Relaxed structures: amorphous SiO2/HfO2 with an oxide layer of 75% Cs and 25% Ac

Each slab has the added oxide between SiO2 below and HfO2 above. Learned potentials melted, quenched and relaxed it. DFT then relaxed only its middle, for up to 12 steps.

A slab (Ac2Cs6Hf24O102Si24), relaxed in r2SCAN:
158
Lattice="10.5 0 0 0 10.5 0 0 0 31" pbc="T T F"
O 8.5 3.417 5.222
O 6.526 1.433 5.741
Si 7.221 2.867 6.142
O 3.839 0.305 6.31
O 5.876 3.805 6.355
Si 9.366 3.855 6.612
Si 5.399 0.698 6.707
O 0.466 3.497 6.832
O 9.153 5.465 6.764
O 6.089 9.77 6.975
O 1.533 9.385 7.162
Si 2.679 0.043 7.458
O 8.234 2.994 7.494
O 3.312 3.668 7.455
O 7.688 7.738 7.552
O 1.906 1.447 7.69
Si 4.943 3.433 7.666
Si 1.785 3.06 7.757
O 5.182 1.82 7.897
Si 8.811 6.591 7.885
O 10.291 7.312 8.077
Si 6.584 8.789 8.142
Si 1.046 8.331 8.34
O 5.672 4.279 8.845
O 2.461 7.602 8.784
O 5.242 8.067 8.765
O 3.459 9.999 8.804
O 8.081 5.749 9.083
O 7.314 9.8 9.191
O 1.367 3.552 9.253
Si 3.756 8.474 9.336
O 0.505 9.265 9.554
Si 6.787 4.953 9.815
O 0.997 0.976 10.266
Si 0.93 2.546 10.555
O 7.534 3.824 10.642
Si 7.734 10.183 10.681
O 9.918 3.06 10.824
O 7.802 1.287 10.855
O 5.876 5.735 10.932
O 4.005 8.715 10.921
Cs 0.625 6.049 11.027
Si 0.258 10.078 11.003
O 9.138 9.544 11.054
Si 8.425 2.697 11.306
O 6.555 9.54 11.597
O 4.538 0.709 11.935
O 1.814 3.041 11.854
O 1.066 8.965 11.982
Si 4.929 9.587 11.973
O 5.208 3.46 12.208
O 10.393 0.682 12.308
Si 5.41 5.111 12.421
Si 4.902 2.007 12.863
O 8.351 2.862 12.925
O 3.948 5.748 12.877
O 6.547 5.518 13.449
O 4.939 8.889 13.387
Si 2.073 2.98 13.467
Si 0.663 8.384 13.462
O 9.733 7.691 13.559
O 6.224 1.487 13.715
O 3.54 2.289 13.771
O 1.832 7.235 13.816
Ac 7.161 7.819 13.794
Si 10.487 0.71 13.883
Si 7.739 1.976 14.139
O 2.022 4.511 14.072
O 0.94 2.043 14.241
Si 2.922 6 14.159
O 0.641 9.789 14.426
O 8.925 0.851 14.459
Cs 9.471 5.146 15.125
O 7.539 2.79 15.492
Cs 3.537 10.125 15.476
O 3.532 6.215 15.609
O 6.966 7.639 16.009
Cs 2.383 3.754 17.188
Hf 7.086 3.066 17.394
O 2.192 0.82 17.579
O 6.746 4.917 17.645
O 5.642 9.809 17.558
O 9.6 6.29 17.715
Ac 5.524 7.138 17.691
Cs 8.707 9.419 17.664
Cs 1.519 7.685 18.14
O 8.755 3.311 18.227
O 5.593 2.232 18.538
Hf 8.599 5.275 18.923
Si 1.782 0.971 19.084
Hf 5.193 0.056 19.206
O 1.1 2.419 19.462
O 4.299 5.226 19.593
O 4.271 8.738 19.585
O 0.662 10.368 19.6
O 7.294 6.779 19.727
O 7.041 0.125 19.967
O 3.207 0.754 19.992
Hf 5.336 3.496 20.146
O 10.221 4.933 20.277
O 7.124 4.314 20.44
O 10.254 7.977 20.767
O 3.436 3.269 20.969
Hf 0.32 2.995 21.174
O 2.22 6.938 21.207
O 9.049 2.087 21.3
O 5.553 1.887 21.392
Hf 3.455 5.331 21.422
Hf 0.078 9.782 21.375
Hf 6.8 6.023 21.512
Hf 3.657 8.48 21.459
Hf 7.428 1.022 21.64
Hf 0.096 6.276 21.703
O 4.919 6.981 21.75
Hf 3.469 1.464 21.921
O 1.482 1.612 22.003
O 1.501 4.63 22.115
O 5.287 4.594 22.118
O 1.913 9.558 22.111
O 8.69 9.995 22.133
O 4.817 10.053 22.073
O 8.692 5.824 22.23
O 3.453 3.074 23.728
O 6.95 3.078 23.731
O 10.456 3.081 23.726
O 3.455 8.326 23.719
O 6.954 8.329 23.723
O 10.454 8.331 23.727
O 3.456 0.352 23.922
O 6.956 0.357 23.916
O 10.456 0.357 23.913
O 3.454 5.6 23.915
O 6.956 5.604 23.918
O 10.453 5.608 23.924
Hf 1.701 4.489 24.21
Hf 5.204 4.485 24.209
Hf 8.705 4.492 24.212
Hf 1.705 9.74 24.205
Hf 5.206 9.739 24.206
Hf 8.706 9.74 24.206
Hf 3.455 1.823 25.312
Hf 6.956 1.823 25.311
Hf 10.456 1.825 25.308
Hf 3.455 7.073 25.303
Hf 6.955 7.076 25.306
Hf 10.455 7.078 25.312
O 1.703 0.674 25.734
O 5.208 0.676 25.733
O 8.706 0.675 25.734
O 1.701 3.116 25.684
O 5.2 3.118 25.688
O 8.707 3.116 25.682
O 1.707 5.927 25.735
O 5.205 5.927 25.729
O 8.702 5.928 25.74
O 1.707 8.368 25.678
O 5.204 8.368 25.677
O 8.704 8.37 25.68

A slab (Ac2Cs6Hf24O102Si24), relaxed in r2SCAN:
158
Lattice="10.5 0 0 0 10.5 0 0 0 30" pbc="T T F"
O 1.021 2.878 5.177
O 8.848 3.365 5.157
O 9.662 0.844 5.307
O 3.728 3.622 5.342
O 8.934 8.699 5.304
O 1.872 5.429 5.364
O 8.555 5.945 5.386
O 5.6 1.878 5.645
O 6.349 4.383 5.639
Si 10.038 2.383 5.697
Si 2.183 3.877 5.772
Si 7.954 4.515 5.903
O 3.03 7.819 5.991
Si 8.817 10.15 6.039
Si 5.149 3.364 6.091
Si 9.135 7.288 6.106
O 4.617 9.996 6.159
O 7.244 10.468 6.156
Si 1.817 6.752 6.319
O 0.26 7.228 6.283
Si 5.798 0.552 6.536
Si 4.233 8.568 6.826
O 5.679 7.827 7.021
O 10.024 2.492 7.325
O 2.139 3.711 7.393
O 8.171 4.303 7.518
O 8.223 7.359 7.465
O 9.385 9.998 7.54
O 4.959 3.397 7.718
O 2.187 6.271 7.83
O 5.723 0.973 8.118
Si 6.803 7.678 8.19
Si 9.48 3.697 8.267
O 3.749 8.803 8.34
O 1.15 9.013 8.338
O 0.044 4.913 8.369
Si 1.66 4.864 8.426
Si 10.202 9.527 8.822
Si 5.287 2.348 8.871
O 7.052 9.01 9.172
O 6.349 6.557 9.278
Si 2.395 8.527 9.319
O 10.423 0.391 9.683
O 6.463 2.941 9.73
O 8.99 3.263 9.726
O 2.535 4.458 9.724
O 3.965 2.171 9.825
O 9.511 8.421 9.769
O 2.114 7.068 10.06
Si 8.116 8.918 10.436
Si 3.261 3.375 10.688
Si 7.66 3.43 10.7
O 2.444 9.459 10.658
Si 6.695 6.377 10.867
O 7.584 5.053 11.021
Si 9.991 0.599 11.226
O 8.454 10.316 11.232
O 0.635 5.073 11.435
O 7.535 7.724 11.373
Si 1.647 6.397 11.496
O 4.432 3.999 11.606
O 10.197 2.146 11.655
O 2.115 2.84 11.691
Cs 5.179 10.439 11.715
O 5.422 6.369 11.842
O 7.584 2.62 12.035
Si 0.647 3.477 12.111
Si 1.735 9.254 12.189
O 0.398 10.203 12.205
O 1.052 7.719 12.259
O 2.911 5.946 12.379
Si 4.394 5.322 12.605
O 2.791 9.612 13.284
O 0.275 3.692 13.609
Cs 9.138 6.446 13.916
O 4.69 5.041 14.124
Ac 8.486 2.564 14.312
Cs 3.306 1.745 14.63
O 9.846 0.989 15.433
O 6.394 2.097 15.571
O 9.056 4.278 15.772
Cs 1.455 4.624 16.144
Cs 2.051 8.925 16.448
O 7.291 6.098 16.462
Cs 7.192 8.833 16.512
Ac 5.15 5.213 16.676
O 1.782 1.641 17.106
Hf 10.276 1.36 17.251
Hf 6.408 1.837 17.5
Hf 8.59 5.038 17.508
O 3.151 6.433 17.558
O 8.19 0.799 17.747
O 5.211 0.25 17.803
O 10.323 6.192 17.78
O 4.617 3.041 18.102
O 9.832 3.158 18.092
O 6.977 3.795 18.134
O 10.425 10.248 18.481
O 5.393 6.851 18.619
Hf 2.857 2.049 18.787
O 8.24 6.942 18.991
O 1.919 3.799 19.08
O 2.929 10.364 19.122
Hf 3.44 6.797 19.423
Hf 10.171 6.95 19.6
O 1.577 7.902 19.63
Hf 8.334 0.113 19.654
O 6.631 1.483 19.75
O 6.819 9.246 19.779
Hf 5.014 10.377 19.77
Hf 0.214 3.292 19.914
Hf 5.757 3.564 19.948
Hf 1.156 9.999 20.037
O 1.339 1.546 20.092
Hf 6.616 7.05 20.105
O 4.14 5.104 20.343
O 9.334 1.65 20.436
O 4.223 1.763 20.408
O 6.852 5.096 20.442
O 9.836 5.111 20.361
O 4.298 8.49 20.402
O 9.58 8.873 20.397
O 0.27 3.392 22.027
O 5.52 3.398 22.042
O 0.27 6.898 22.025
O 5.523 6.894 22.041
O 0.269 10.397 22.023
O 5.522 10.4 22.042
O 2.996 3.392 22.232
O 8.241 3.395 22.22
O 2.997 6.897 22.231
O 8.242 6.893 22.217
O 2.994 10.396 22.23
O 8.241 10.393 22.226
Hf 4.112 1.644 22.528
Hf 9.359 1.645 22.505
Hf 4.113 5.146 22.525
Hf 9.36 5.144 22.504
Hf 4.111 8.647 22.524
Hf 9.358 8.643 22.503
Hf 1.522 3.391 23.614
Hf 6.777 3.393 23.621
Hf 1.521 6.895 23.612
Hf 6.779 6.891 23.619
Hf 1.518 10.394 23.613
Hf 6.777 10.392 23.624
O 0.227 1.643 23.98
O 2.669 1.641 24.049
O 5.483 1.648 24.001
O 7.926 1.645 24.037
O 0.228 5.145 23.979
O 2.668 5.144 24.041
O 5.482 5.145 24.001
O 7.926 5.144 24.035
O 0.226 8.649 23.978
O 2.667 8.644 24.045
O 5.481 8.647 23.996
O 7.925 8.638 24.038

A slab (Ac2Cs6Hf24O102Si24), relaxed in r2SCAN:
158
Lattice="10.5 0 0 0 10.5 0 0 0 31" pbc="T T F"
O 0.058 4.29 5.501
O 0.013 8.662 5.493
O 9.067 2.102 5.609
O 8.322 10.027 5.572
O 1.52 6.485 5.744
O 8.272 7.332 5.767
O 2.578 8.879 5.832
O 6.614 1.457 5.89
O 2.605 4.09 5.866
O 8.034 4.657 5.963
Si 9.034 8.709 6.142
Si 8.101 0.973 6.245
Si 9.26 3.594 6.17
Si 1.323 4.971 6.24
Si 1.286 8.006 6.221
O 4.821 10.1 6.256
O 4.25 2.17 6.35
O 4.728 7.453 6.387
Si 5.319 1.043 6.746
O 4.949 4.838 6.688
Si 3.943 8.838 6.683
Si 3.852 3.66 6.778
Si 8.076 6.075 6.77
Si 5.199 6.271 7.393
O 6.773 6.34 7.654
O 9.481 3.463 7.787
O 1.049 8.034 7.834
O 9.126 8.83 7.767
O 8.233 0.871 7.868
O 1.112 4.947 7.869
O 9.29 6.03 7.852
O 5.707 0.946 8.336
O 3.523 3.583 8.338
O 3.565 8.89 8.262
Si 10.117 4.784 8.491
O 4.507 6.543 8.84
Si 10.39 8.672 8.77
Si 7.152 0.854 9.087
O 1.491 1.993 9.115
O 0.388 10.124 9.278
Si 2.705 2.987 9.54
Si 3.656 7.754 9.553
O 7.433 2.199 10.022
O 9.904 4.741 10.033
Si 0.721 0.955 10.084
O 10.043 7.805 10.073
O 7.285 10.089 10.064
O 2.08 4.234 10.29
O 2.502 6.846 10.387
O 3.707 2.158 10.515
O 9.895 1.641 10.657
O 4.379 8.568 10.753
Si 8.517 2.195 11.25
Si 2.205 5.481 11.284
O 1.677 0.707 11.375
Si 9.769 4.965 11.608
Si 9.82 7.854 11.71
Si 7.504 10 11.677
Si 3.086 1.418 11.814
O 8.852 3.629 12.005
O 9.044 6.364 11.979
O 8.643 8.949 12.009
O 0.786 5.251 12.129
O 7.932 1.007 12.24
O 4.007 0.226 12.338
Si 4.553 9.165 12.297
O 3.342 5.117 12.367
Cs 6.178 5.978 12.358
O 6.189 9.46 12.408
O 0.549 8.164 12.612
O 2.788 2.51 12.966
Si 3.518 3.911 13.542
O 4.08 8.326 13.522
O 5.079 3.649 13.767
Cs 1.17 0.067 14.365
Cs 5.986 0.966 14.683
O 2.899 4.427 14.909
Cs 1.225 6.636 14.927
O 7.634 4.927 15.379
Cs 8.026 7.723 15.951
Ac 5.101 4.412 16.28
O 9.865 2.144 16.397
O 2.538 1.992 16.591
Hf 8.52 3.936 16.712
Cs 4.028 8.402 16.67
O 6.86 2.743 16.793
O 10.455 4.761 16.879
O 7.646 0.027 17.215
Hf 0.993 3.079 17.396
O 5.849 6.394 17.41
O 5.002 0.385 17.598
Hf 9.503 0.482 17.612
O 0.237 9.327 17.57
O 2.494 4.383 18.05
Hf 3.403 1.354 18.233
Hf 6.58 1.438 18.307
O 8.146 5.079 18.312
O 4.847 2.877 18.422
O 0.853 1.235 18.489
O 8.544 1.966 18.821
O 2.112 7.525 18.995
Ac 0.051 5.936 19.19
Hf 6.718 6.195 19.174
O 3.094 10.073 19.224
O 0.225 3.559 19.351
O 8.2 7.59 19.371
Hf 1.135 9.576 19.408
O 9.463 10.303 19.647
Hf 3.487 3.982 19.657
O 4.808 5.471 19.725
O 5.202 8.184 19.963
O 3.068 2.151 20.114
O 6.102 0.808 20.319
Hf 9.991 1.947 20.308
Hf 3.541 7.026 20.305
Hf 4.622 10.005 20.617
O 0.236 8.245 20.763
Hf 8.874 8.74 20.786
O 0.938 0.639 20.92
O 7.125 5.141 20.922
O 2.349 5.265 20.864
O 2.849 8.366 21.521
O 8.471 2.228 21.832
O 3.531 0.307 22.121
O 0.398 2.93 22.056
O 0.095 6.124 22.221
O 8.35 7.255 22.288
O 8.522 10.086 22.344
O 4.933 6.469 22.404
O 5.837 9.843 22.485
Hf 1.44 4.638 22.65
Hf 1.726 1.292 22.685
Hf 6.425 4.95 22.671
Hf 6.867 1.189 22.753
O 5.73 3.029 22.826
Hf 1.332 7.899 22.907
O 0.874 9.868 23.022
O 2.753 3.188 23.177
Hf 7.004 8.372 23.433
Hf 9.424 2.874 23.596
O 8.058 4.369 23.717
O 2.368 6.095 23.656
Hf 9.213 6.182 23.813
Hf 4.212 10.009 23.888
O 6.935 6.445 24.119
O 2.916 8.422 24.114
Hf 9.597 10.152 24.054
O 0.245 1.424 24.206
O 0.02 4.562 24.238
Hf 4.223 6.682 24.219
O 8.246 1.33 24.261
Hf 4.339 2.779 24.259
O 10.296 7.842 24.299
O 3.017 1.071 24.418
O 5.53 1.09 24.379
O 4.67 4.729 24.733
O 5.301 8.395 24.652
O 8.063 9.13 24.826

A slab (Ac2Cs6Hf24O102Si24), relaxed in r2SCAN:
158
Lattice="10.5 0 0 0 10.5 0 0 0 30" pbc="T T F"
O 4.976 3.59 5.146
O 7.311 4.863 5.198
O 5.118 6.359 5.206
O 5.819 0.955 5.347
O 6.064 8.851 5.258
O 8.28 0.032 5.479
O 0.345 1.408 5.525
O 8.697 2.614 5.452
O 3.318 1.573 5.625
Si 5.746 4.946 5.662
Si 4.845 2.131 5.898
Si 5.002 7.804 5.936
O 3.46 8.271 5.861
Si 6.719 10.214 5.883
Si 9.296 1.217 6.028
Si 8.514 4.124 6.01
O 9.864 5.05 5.956
Si 1.825 1.175 6.202
O 1.703 10.051 6.208
O 1.164 7.209 6.413
Si 2.095 8.552 6.688
Si 0.31 5.913 6.987
O 5.679 4.941 7.295
O 5.481 2.404 7.408
O 1.847 2.175 7.49
O 7.958 3.794 7.506
O 5.318 7.782 7.536
O 6.62 9.999 7.52
O 9.252 0.925 7.658
O 1.253 4.799 7.72
Si 6.4 3.652 7.979
O 9.771 6.56 8.013
O 2.117 8.838 8.287
Si 1.799 3.466 8.469
Si 5.643 9.071 8.469
O 8.858 8.914 8.687
O 4.357 10.012 8.787
Si 8.974 0.028 8.965
O 3.238 3.425 9.188
Si 9.426 7.457 9.287
Si 2.87 9.821 9.41
O 6.35 3.729 9.573
O 2.481 0.887 9.712
O 0.7 3.305 9.655
O 7.665 0.546 9.779
O 6.17 8.546 9.893
O 10.214 0.336 9.977
Cs 3.962 6.193 10.15
O 8.325 6.68 10.175
O 0.283 7.347 10.228
Si 3.293 2.172 10.293
O 4.817 1.868 10.583
O 2.736 9.114 10.828
Si 5.772 3.168 11.009
Si 0.989 3.412 11.239
Si 7.364 0.729 11.358
Si 10.278 0.647 11.566
O 2.46 2.801 11.557
Si 6.043 8.648 11.562
O 7.027 2.284 11.658
O 0.837 4.982 11.678
Si 0.531 6.641 11.695
Si 8.162 6.627 11.811
O 0.006 2.275 11.91
O 5.021 4.152 11.934
O 6.227 10.254 11.909
O 8.764 0.482 12.19
O 4.84 7.905 12.184
O 7.458 8.046 12.176
O 0.736 10.075 12.234
O 7.553 5.305 12.377
O 1.654 7.494 12.446
Si 2.137 9.105 12.38
O 9.654 6.782 12.517
Ac 8.425 3.409 13.635
O 2.842 9.632 13.646
Cs 5.514 6.1 14.377
Cs 9.404 9.113 14.65
Cs 3.835 2.992 14.826
O 6.722 3.119 15.072
Cs 5.166 9.844 15.184
O 9.647 3.152 15.575
O 2.558 5.44 16.097
O 8.087 5.151 16.407
O 7.888 0.889 16.485
O 7.354 8.18 16.521
Hf 7.775 2.918 16.828
Ac 0.178 4.853 16.913
Cs 1.741 9.744 17.087
Hf 3.536 6.185 17.6
O 4.247 8.033 17.571
O 5.545 5.647 17.69
Hf 7.443 6.516 17.67
Hf 7.655 9.849 17.728
O 6.226 3.022 18.178
O 9.567 9.347 18.197
O 5.694 10.156 18.186
O 9.112 3.367 18.375
O 9.376 6.491 18.387
O 2.035 6.868 18.767
O 3.8 1.546 18.864
O 3.479 4.736 19.119
O 0.797 4.521 19.248
O 7.79 0.852 19.279
O 1.05 1.219 19.287
O 7.373 8.233 19.274
Hf 5.756 1.419 19.388
Hf 4.755 8.658 19.441
Hf 5.501 4.748 19.598
O 7.409 5.36 19.594
O 2.904 9.407 19.604
Hf 9.295 8.22 19.84
Hf 9.661 1.31 19.893
Hf 9.296 4.785 19.951
Hf 2.739 0.736 20.209
Hf 2.021 5.598 20.21
O 4.901 6.692 20.345
O 5.327 3.031 20.631
O 10.379 6.543 20.645
O 10.049 9.972 20.65
O 5.052 10.342 20.63
O 9.941 3.055 20.742
O 3.619 1.342 22.226
O 8.87 1.338 22.225
O 3.621 4.835 22.22
O 8.868 4.84 22.22
O 3.619 8.352 22.218
O 8.867 8.351 22.216
O 0.894 1.34 22.424
O 6.144 1.337 22.414
O 0.891 4.838 22.417
O 6.143 4.833 22.421
O 0.892 8.342 22.414
O 6.141 8.337 22.418
Hf 5.026 3.084 22.711
Hf 10.278 3.087 22.712
Hf 5.031 6.586 22.707
Hf 10.279 6.59 22.704
Hf 5.026 10.088 22.706
Hf 10.276 10.09 22.709
Hf 2.362 1.339 23.811
Hf 7.609 1.335 23.807
Hf 2.364 4.838 23.803
Hf 7.614 4.834 23.806
Hf 2.363 8.342 23.801
Hf 7.614 8.339 23.803
O 1.213 3.091 24.238
O 3.654 3.089 24.184
O 6.462 3.083 24.236
O 8.901 3.089 24.18
O 1.217 6.59 24.226
O 3.655 6.591 24.173
O 6.467 6.585 24.232
O 8.906 6.591 24.173
O 1.21 10.087 24.235
O 3.652 10.09 24.18
O 6.458 10.088 24.232
O 8.901 10.087 24.181

A slab (Ac2Cs6Hf24O102Si24), relaxed in r2SCAN:
158
Lattice="10.5 0 0 0 10.5 0 0 0 31" pbc="T T F"
O 4.485 0.013 5.106
O 4.401 7.62 5.168
O 4.502 2.638 5.652
O 2.312 8.982 5.746
Si 3.951 9.093 5.704
O 3.802 5.15 5.848
Si 5.057 1.201 6.103
O 6.688 1.162 6.268
Si 4.222 6.594 6.449
O 2.048 3.235 6.48
Si 3.596 3.694 6.496
O 0.42 6.954 6.882
Si 1.615 8.083 6.955
O 10.227 4.294 7.105
O 8.996 0.065 7.154
O 5.656 6.439 7.191
O 4.698 9.013 7.168
O 8.428 6.353 7.381
O 2.917 7.122 7.364
Si 7.608 0.792 7.584
O 4.47 0.941 7.62
Si 0.862 3.185 7.58
Si 9.959 5.845 7.621
O 0.477 1.61 7.763
O 0.916 9.347 7.756
Si 10.395 0.1 8.017
O 4.059 3.789 8.044
Si 6.963 6.134 8.083
Si 5.059 10.08 8.316
O 6.933 4.547 8.374
O 8.03 2.126 8.455
O 6.671 10.283 8.482
O 1.39 3.783 9.007
Si 7.14 3.213 9.223
O 10.201 5.671 9.195
O 7.043 7.091 9.403
O 9.916 0.052 9.598
O 5.749 2.518 9.551
Si 4.275 3.205 9.604
O 4.202 9.89 9.642
O 9.743 7.955 9.742
O 3.368 1.951 10.13
Si 0.712 4.793 10.089
Si 8.329 7.381 10.366
O 7.863 3.555 10.597
Si 9.646 9.337 10.622
O 4.362 4.412 10.722
Si 3.759 0.497 10.844
O 1.663 5.766 10.935
O 8.107 8.845 11.146
O 10.294 4.027 11.198
O 8.532 6.062 11.253
O 2.342 10.367 11.377
Si 8.768 4.479 11.533
Cs 5.126 8.026 11.78
O 4.91 0.422 11.9
O 10.487 9.503 11.96
Si 4.566 4.559 12.414
O 2.077 7.944 12.422
Si 1.897 6.33 12.463
Si 1.543 9.513 12.519
Cs 7.512 1.274 12.736
O 6.035 5.37 12.699
O 3.36 5.694 12.845
O 8.311 4.075 13.02
O 4.403 3.223 13.186
Cs 1.516 2.838 13.548
O 0.67 5.906 13.455
Si 7.31 5.171 13.799
O 8.463 6.372 13.915
O 1.629 10.142 13.959
Si 9.978 6.341 14.64
Cs 4.526 0.458 14.663
O 6.733 4.834 15.197
O 10.363 7.753 15.222
Cs 7.624 8.778 15.178
O 8.696 1.14 15.561
O 9.952 5.05 15.678
O 2.365 1.791 16.056
Cs 2.56 6.745 16.146
Ac 0.489 0.203 16.22
O 5.315 7.762 16.912
O 5.82 2.614 17.039
Hf 7.687 1.585 17.234
O 6.668 10.393 17.162
Hf 3.773 2.321 17.33
Si 9.595 4.822 17.311
Ac 5.914 5.346 17.371
O 3.605 4.361 17.651
O 8.445 3.665 17.791
O 8.819 6.178 17.752
O 4.103 0.397 17.949
O 9.637 1.034 17.958
O 0.463 4.362 18.02
Hf 5.447 9.237 18.197
O 1.407 10.26 18.892
O 2.688 2.339 19.031
O 2.049 6.381 19.015
O 10.128 8.141 18.975
Hf 2.149 4.416 19.208
O 7.31 8.744 19.315
O 3.483 8.866 19.374
O 7.57 1.526 19.525
O 7.08 5.398 19.561
Hf 8.642 7.077 19.624
Hf 1.521 8.169 19.557
Hf 10.33 0.739 19.763
O 5.202 6.992 19.837
Hf 3.231 0.551 19.937
Hf 8.152 3.61 19.969
O 5.329 10.341 20.104
O 9.698 2.493 20.629
O 3.792 4.678 20.646
O 9.36 5.321 20.653
Hf 7.21 10.29 20.709
Hf 5.604 5.42 21.015
O 9.256 10.117 20.969
O 6.494 3.512 21.128
O 1.362 3.87 21.059
Hf 4.63 8.424 21.102
O 1.332 0.95 21.249
O 1.149 8.086 21.422
O 3.95 1.964 21.535
O 9.06 7.591 21.745
O 3.42 9.933 21.733
O 6.51 8.621 21.833
Hf 0.262 2.474 22.354
Hf 2.86 4.164 22.394
O 3.989 7.174 22.446
Hf 10.318 6.004 22.563
Hf 5.549 2.376 22.699
O 6.416 6.04 22.716
Hf 10.278 9.301 22.685
O 6.421 0.363 22.816
O 1.876 5.733 22.961
Hf 2.78 0.642 23.196
O 9.969 4.067 23.242
O 9.928 0.899 23.339
Hf 7.642 7.685 23.278
O 2.027 2.57 23.369
O 7.449 2.774 23.534
O 4.661 4.194 23.47
O 1.494 9.697 23.5
O 0.408 7.608 23.748
Hf 2.499 7.766 23.751
O 8.584 9.365 23.895
O 4.496 1.385 24.02
O 8.705 6.107 23.984
Hf 5.535 9.95 24.433
Hf 8.217 1.023 24.454
Hf 5.303 5.907 24.493
O 3.616 9.499 24.452
O 6.101 7.978 24.604
Hf 8.342 4.15 24.669
O 3.549 6.639 24.996
O 6.688 4.909 25.468
O 6.775 0.331 25.624
O 8.94 2.494 25.573

A slab (Ac2Cs6Hf24O102Si24), relaxed in r2SCAN:
158
Lattice="10.5 0 0 0 10.5 0 0 0 30" pbc="T T F"
O 0.985 2.749 5.029
O 1.237 5.369 5.156
O 4.037 5.784 5.227
O 2.121 0.061 5.403
O 10.129 0.573 5.404
O 2.299 7.861 5.381
O 9.185 4.072 5.612
Si 1.067 1.28 5.738
Si 0.334 4.105 5.726
O 6.572 4.59 5.715
Si 2.515 6.272 5.704
O 8.583 8.67 5.708
O 7.373 2.01 5.791
O 6.233 7.219 5.775
Si 5.492 5.781 6.041
Si 7.741 3.559 6.243
O 6.373 9.893 6.248
Si 1.964 9.177 6.278
Si 9.562 9.841 6.316
Si 7.108 8.425 6.407
Si 7.122 0.737 6.806
O 0.416 9.106 6.828
O 8.574 0.166 7.333
O 1.441 1.63 7.307
O 0.587 4.054 7.327
O 2.531 6.176 7.322
O 5.068 5.57 7.601
O 2.905 9.26 7.604
O 7.752 3.458 7.898
O 3.155 3.699 7.872
Si 1.657 3.068 8.043
O 7.347 8.009 7.967
O 6.284 1.317 8.063
Si 3.575 5.255 8.156
Si 6.909 2.539 8.947
O 9.519 8.967 9.233
Si 2.817 9.528 9.209
Si 8.043 8.326 9.364
O 1.219 2.738 9.568
O 2.592 0.566 9.709
O 5.71 3.293 9.708
O 3.468 5.691 9.683
O 1.555 8.655 9.753
O 4.121 8.937 9.974
O 7.916 1.998 10.109
O 7.165 9.358 10.247
O 8.228 6.98 10.283
Si 0.167 9.172 10.36
Si 1.458 1.429 10.532
O 0.281 0.262 10.744
Si 5.193 3.165 11.262
Si 3.628 5.625 11.274
O 4.063 2.136 11.565
O 10.258 8.125 11.585
Si 4.091 8.73 11.599
Si 7.814 2.015 11.723
O 4.906 4.728 11.696
Si 8.895 7.198 11.751
O 2.307 4.904 11.864
O 3.898 7.105 11.894
Si 7.063 9.488 11.855
O 1.51 2.173 11.991
O 6.475 2.773 12.215
O 5.518 9.267 12.23
O 7.712 0.446 12.26
O 8.989 2.907 12.382
O 2.976 9.532 12.38
O 9.088 5.786 12.493
O 7.907 8.254 12.578
Si 1.839 3.603 12.768
Si 9.309 4.282 13.265
O 0.429 4.182 13.385
Ac 3.707 0.952 13.823
O 2.841 3.343 13.978
Cs 1.707 7.785 14.109
O 8.557 4.332 14.649
Cs 5.377 4.925 14.689
O 1.626 0.076 14.959
O 5.597 0.123 15.04
Cs 8.652 0.714 15.085
Cs 8.824 7.118 15.712
Cs 1.246 4.546 16.174
O 4.053 7.089 16.746
Hf 1.554 0.413 16.843
O 3.413 1.157 16.845
Ac 5.009 9.517 16.969
O 0.517 2.08 17.193
O 7.118 8.39 17.349
O 0.862 9.015 17.45
O 3.968 4.074 17.529
Cs 7.376 3.079 17.668
Hf 3.987 5.932 18.244
Hf 3.85 2.311 18.645
O 5.414 0.896 18.695
O 1.939 6.114 18.754
O 5.953 5.957 18.854
O 2.052 0.893 18.968
O 9.253 1.362 19.035
O 9.215 6.91 19.019
Hf 0.761 7.896 19.085
Hf 0.48 2.333 19.222
Hf 7.1 7.744 19.172
O 5.364 8.746 19.55
O 2.368 3.3 19.716
O 0.027 4.201 19.832
O 2.502 8.585 19.818
O 5.122 3.282 19.859
O 7.699 9.373 20.172
O 7.759 4.153 20.254
O 0.126 9.347 20.323
Hf 5.776 0.011 20.444
Hf 1.972 5.086 20.531
Hf 9.134 5.527 20.532
Hf 9.076 0.199 20.587
Hf 5.926 4.849 20.604
O 3.879 5.775 20.63
Hf 2.071 10.282 20.63
O 3.895 0.779 21.001
O 7.341 1.202 21.129
O 0.465 1.303 21.074
O 0.498 6.479 21.072
O 7.368 6.574 21.077
O 2.151 5.233 22.707
O 5.661 5.238 22.703
O 9.158 5.238 22.71
O 2.154 10.482 22.706
O 5.662 10.485 22.703
O 9.164 10.484 22.699
O 2.156 2.506 22.905
O 5.659 2.509 22.896
O 9.157 2.512 22.897
O 2.166 7.758 22.902
O 5.666 7.761 22.894
O 9.169 7.759 22.902
Hf 0.405 1.391 23.189
Hf 3.909 1.394 23.191
Hf 7.41 1.394 23.184
Hf 0.415 6.642 23.196
Hf 3.915 6.645 23.189
Hf 7.415 6.645 23.19
Hf 2.157 3.977 24.291
Hf 5.66 3.979 24.285
Hf 9.157 3.978 24.291
Hf 2.167 9.227 24.291
Hf 5.668 9.227 24.286
Hf 9.168 9.23 24.286
O 0.41 0.016 24.66
O 3.912 0.018 24.659
O 7.419 0.018 24.654
O 0.403 2.825 24.717
O 3.911 2.829 24.716
O 7.407 2.828 24.713
O 0.409 5.266 24.668
O 3.908 5.269 24.657
O 7.406 5.27 24.663
O 0.42 8.074 24.723
O 3.921 8.077 24.717
O 7.415 8.078 24.715
